Relaxed structures: Rb2LiRhBr6

Films of Rb2LiRhBr6 with (11-20) faces were cut to different thicknesses. Each has the bulk's composition, and bare surfaces. Indices refer to the conventional cell of the ordered crystal (P-3m1). The in-plane lattice was held at the bulk's, and all atoms relaxed.

Rb2LiRhBr6 (P-3m1), relaxed in HSE06:
{"group": "P-3m1", "cell": {"a": 7.459, "c": 6.52}, "sites": [["Br", "6i", 0.1561, 0.3121, 0.725], ["Li", "1a", 0, 0, 0], ["Rb", "2d", "1/3", "2/3", 0.2986], ["Rh", "1b", 0, 0, 0.5]]}

Rb2LiRhBr6 (P-3m1), relaxed in PBEsol:
{"group": "P-3m1", "cell": {"a": 7.273, "c": 6.395}, "sites": [["Br", "6i", 0.1598, 0.3196, 0.7266], ["Li", "1a", 0, 0, 0], ["Rb", "2d", "1/3", "2/3", 0.2924], ["Rh", "1b", 0, 0, 0.5]]}

The (11-20) surface of Rb2LiRhBr6 (P-3m1), 7.3 Å film, relaxed in HSE06:
20
Lattice="6.521 0 0 0 12.9214 0 0 0 20.1234" pbc="T T F"
Br 4.702 5.443 6.643
Br 1.819 7.478 6.643
Li 0 6.461 8.112
Br 1.802 4.433 8.312
Br 4.719 8.489 8.312
Rh 3.261 6.461 8.375
Rb 4.72 2.497 8.468
Rb 1.801 10.425 8.468
Br 1.783 0.95 9.926
Br 4.738 11.972 9.926
Br 4.738 5.511 10.197
Br 1.783 7.41 10.197
Rh 3.261 0 11.748
Rb 1.801 3.964 11.656
Rb 4.72 8.957 11.656
Br 4.719 2.028 11.811
Br 1.802 10.894 11.811
Li 0 0 12.012
Br 1.819 1.017 13.481
Br 4.702 11.904 13.481

The (11-20) surface of Rb2LiRhBr6 (P-3m1), 7.3 Å film, relaxed in PBEsol:
20
Lattice="6.3946 0 0 0 12.5957 0 0 0 20.1234" pbc="T T F"
Br 4.63 5.3 6.666
Br 1.764 7.296 6.666
Li 0 6.298 8.204
Br 1.771 4.264 8.328
Br 4.624 8.331 8.328
Rh 3.197 6.298 8.398
Rb 4.659 2.422 8.496
Rb 1.735 10.173 8.496
Br 1.726 0.928 9.908
Br 4.669 11.668 9.908
Br 4.669 5.37 10.215
Br 1.726 7.226 10.215
Rb 1.735 3.875 11.627
Rb 4.659 8.72 11.627
Rh 3.197 0 11.726
Br 4.624 2.033 11.795
Br 1.771 10.562 11.795
Li 0 0 11.919
Br 1.764 0.998 13.458
Br 4.63 11.598 13.458

The (11-20) surface of Rb2LiRhBr6 (P-3m1), 7.3 Å film, relaxed in r2SCAN:
20
Lattice="6.4298 0 0 0 12.7828 0 0 0 20.1234" pbc="T T F"
Br 4.657 5.375 6.612
Br 1.772 7.408 6.612
Li 0 6.391 8.141
Br 1.771 4.335 8.296
Br 4.659 8.448 8.296
Rh 3.215 6.391 8.358
Rb 4.727 2.448 8.479
Rb 1.703 10.334 8.479
Br 1.731 0.949 9.92
Br 4.699 11.834 9.92
Br 4.699 5.442 10.204
Br 1.731 7.34 10.204
Rb 1.703 3.943 11.645
Rb 4.727 8.84 11.645
Rh 3.215 0 11.766
Br 4.659 2.057 11.827
Br 1.771 10.726 11.827
Li 0 0 11.982
Br 1.772 1.017 13.511
Br 4.657 11.766 13.511

The (11-20) surface of Rb2LiRhBr6 (P-3m1), 10.9 Å film, relaxed in HSE06:
30
Lattice="6.521 0 0 0 12.9214 0 0 0 23.7603" pbc="T T F"
Br 4.706 5.44 6.462
Br 1.815 7.481 6.462
Li 0 6.461 7.944
Br 1.808 4.42 8.211
Rh 3.261 6.461 8.195
Br 4.713 8.502 8.211
Rb 4.696 2.569 8.411
Rb 1.825 10.352 8.411
Br 4.752 5.5 9.977
Br 1.769 7.422 9.977
Br 1.798 0.979 10.106
Br 4.723 11.942 10.106
Li 0 0 11.88
Rh 3.261 0 11.88
Br 4.713 2.023 11.88
Rb 1.903 4.429 11.88
Rb 4.618 8.492 11.88
Br 1.808 10.899 11.88
Br 1.798 0.979 13.654
Br 4.723 11.942 13.654
Br 4.752 5.5 13.783
Br 1.769 7.422 13.783
Rb 4.696 2.569 15.349
Rb 1.825 10.352 15.349
Br 1.808 4.42 15.55
Br 4.713 8.502 15.55
Rh 3.261 6.461 15.565
Li 0 6.461 15.817
Br 4.706 5.44 17.298
Br 1.815 7.481 17.298

The (11-20) surface of Rb2LiRhBr6 (P-3m1), 10.9 Å film, relaxed in PBEsol:
30
Lattice="6.3946 0 0 0 12.5957 0 0 0 23.7603" pbc="T T F"
Br 4.63 5.289 6.545
Br 1.764 7.306 6.545
Li 0 6.298 8.084
Br 1.77 4.257 8.292
Rh 3.197 6.298 8.278
Br 4.624 8.339 8.292
Rb 4.642 2.48 8.475
Rb 1.752 10.115 8.475
Br 1.755 0.976 10.107
Br 4.679 5.352 10.055
Br 1.716 7.244 10.055
Br 4.64 11.62 10.107
Li 0 0 11.88
Rh 3.197 0 11.88
Br 4.633 2.021 11.88
Rb 1.85 4.282 11.88
Rb 4.545 8.314 11.88
Br 1.762 10.575 11.88
Br 1.755 0.976 13.654
Br 4.679 5.352 13.705
Br 1.716 7.244 13.705
Br 4.64 11.62 13.654
Rb 4.642 2.48 15.286
Rb 1.752 10.115 15.286
Br 1.77 4.257 15.468
Rh 3.197 6.298 15.483
Br 4.624 8.339 15.468
Li 0 6.298 15.677
Br 4.63 5.289 17.216
Br 1.764 7.306 17.216

The (11-20) surface of Rb2LiRhBr6 (P-3m1), 10.9 Å film, relaxed in r2SCAN:
30
Lattice="6.4298 0 0 0 12.7828 0 0 0 23.7603" pbc="T T F"
Br 4.661 5.371 6.465
Br 1.768 7.411 6.465
Li 0 6.391 8.006
Br 1.776 4.321 8.232
Rh 3.215 6.391 8.213
Br 4.654 8.462 8.232
Rb 4.722 2.515 8.427
Rb 1.708 10.268 8.427
Br 4.709 5.43 10.018
Br 1.721 7.353 10.018
Br 1.757 0.992 10.088
Br 4.673 11.791 10.088
Li 0 0 11.88
Rh 3.215 0 11.88
Br 4.665 2.044 11.88
Rb 1.82 4.355 11.88
Rb 4.61 8.428 11.88
Br 1.765 10.739 11.88
Br 1.757 0.992 13.673
Br 4.709 5.43 13.743
Br 1.721 7.353 13.743
Br 4.673 11.791 13.673
Rb 4.722 2.515 15.333
Rb 1.708 10.268 15.333
Br 1.776 4.321 15.528
Rh 3.215 6.391 15.548
Br 4.654 8.462 15.528
Li 0 6.391 15.754
Br 4.661 5.371 17.296
Br 1.768 7.411 17.296

The (11-20) surface of Rb2LiRhBr6 (P-3m1), 14.5 Å film, relaxed in HSE06:
40
Lattice="6.521 0 0 0 12.9214 0 0 0 27.3972" pbc="T T F"
Br 4.705 5.451 6.488
Br 1.816 7.47 6.488
Li 0 6.461 7.975
Br 1.809 4.423 8.234
Rh 3.261 6.461 8.226
Br 4.712 8.498 8.234
Rb 4.716 2.56 8.363
Rb 1.805 10.362 8.363
Br 1.793 0.969 9.924
Br 4.728 11.952 9.924
Br 4.755 5.501 10.013
Br 1.766 7.421 10.013
Li 0 0 11.729
Rh 3.261 0 11.705
Br 4.72 2.02 11.767
Rb 1.936 4.364 11.838
Rb 4.585 8.557 11.838
Br 1.801 10.902 11.767
Br 1.796 1.013 13.443
Br 4.725 11.908 13.443
Br 4.725 5.447 13.954
Br 1.796 7.474 13.954
Rb 4.585 2.097 15.56
Br 1.801 4.441 15.63
Br 4.72 8.48 15.63
Rb 1.936 10.825 15.56
Li 0 6.461 15.668
Rh 3.261 6.461 15.693
Br 1.766 0.96 17.384
Br 4.755 11.962 17.384
Br 4.728 5.491 17.473
Br 1.793 7.43 17.473
Rb 1.805 3.901 19.034
Rb 4.716 9.021 19.034
Rh 3.261 0 19.171
Br 4.712 2.037 19.163
Br 1.809 10.884 19.163
Li 0 0 19.422
Br 1.816 1.009 20.909
Br 4.705 11.912 20.909

The (11-20) surface of Rb2LiRhBr6 (P-3m1), 14.5 Å film, relaxed in PBEsol:
40
Lattice="6.3946 0 0 0 12.5957 0 0 0 27.3972" pbc="T T F"
Br 4.629 5.299 6.604
Br 1.766 7.297 6.604
Li 0 6.298 8.144
Br 1.77 4.261 8.347
Rh 3.197 6.298 8.341
Br 4.624 8.335 8.347
Rb 4.656 2.469 8.48
Rb 1.739 10.127 8.48
Br 1.747 0.968 9.994
Br 4.648 11.628 9.994
Br 4.682 5.351 10.123
Br 1.713 7.245 10.123
Li 0 0 11.793
Rh 3.197 0 11.771
Br 4.639 2.018 11.836
Br 1.756 10.578 11.836
Rb 1.867 4.235 11.876
Rb 4.528 8.361 11.876
Br 1.753 1.006 13.512
Br 4.642 11.589 13.512
Br 4.642 5.291 13.886
Br 1.753 7.304 13.886
Rb 4.528 2.063 15.521
Rb 1.867 10.533 15.521
Br 1.756 4.28 15.561
Li 0 6.298 15.604
Rh 3.197 6.298 15.626
Br 4.639 8.316 15.561
Br 1.713 0.947 17.274
Br 4.682 11.649 17.274
Br 4.648 5.33 17.404
Br 1.747 7.266 17.404
Rb 1.739 3.829 18.917
Rb 4.656 8.767 18.917
Rh 3.197 0 19.056
Br 4.624 2.037 19.05
Br 1.77 10.559 19.05
Li 0 0 19.253
Br 1.766 0.999 20.793
Br 4.629 11.597 20.793

The (11-20) surface of Rb2LiRhBr6 (P-3m1), 14.5 Å film, relaxed in r2SCAN:
40
Lattice="6.4298 0 0 0 12.7828 0 0 0 27.3972" pbc="T T F"
Br 4.659 5.378 6.498
Br 1.771 7.405 6.498
Li 0 6.391 8.039
Rh 3.215 6.391 8.249
Br 1.775 4.327 8.259
Br 4.655 8.456 8.259
Rb 4.733 2.503 8.408
Rb 1.697 10.28 8.408
Br 1.75 0.984 9.951
Br 4.68 11.799 9.951
Br 4.711 5.429 10.06
Br 1.719 7.354 10.06
Li 0 0 11.775
Rh 3.215 0 11.75
Br 4.67 2.042 11.813
Rb 1.835 4.303 11.846
Rb 4.595 8.48 11.846
Br 1.76 10.741 11.813
Br 1.756 1.021 13.508
Br 4.673 11.762 13.508
Br 4.673 5.37 13.889
Br 1.756 7.412 13.889
Rb 4.595 2.088 15.551
Br 1.76 4.349 15.584
Li 0 6.391 15.622
Rh 3.215 6.391 15.647
Br 4.67 8.433 15.584
Rb 1.835 10.694 15.551
Br 1.719 0.963 17.337
Br 4.711 11.82 17.337
Br 4.68 5.407 17.446
Br 1.75 7.375 17.446
Rb 1.697 3.889 18.989
Rb 4.733 8.894 18.989
Rh 3.215 0 19.148
Br 4.655 2.065 19.138
Br 1.775 10.718 19.138
Li 0 0 19.358
Br 1.771 1.013 20.899
Br 4.659 11.77 20.899
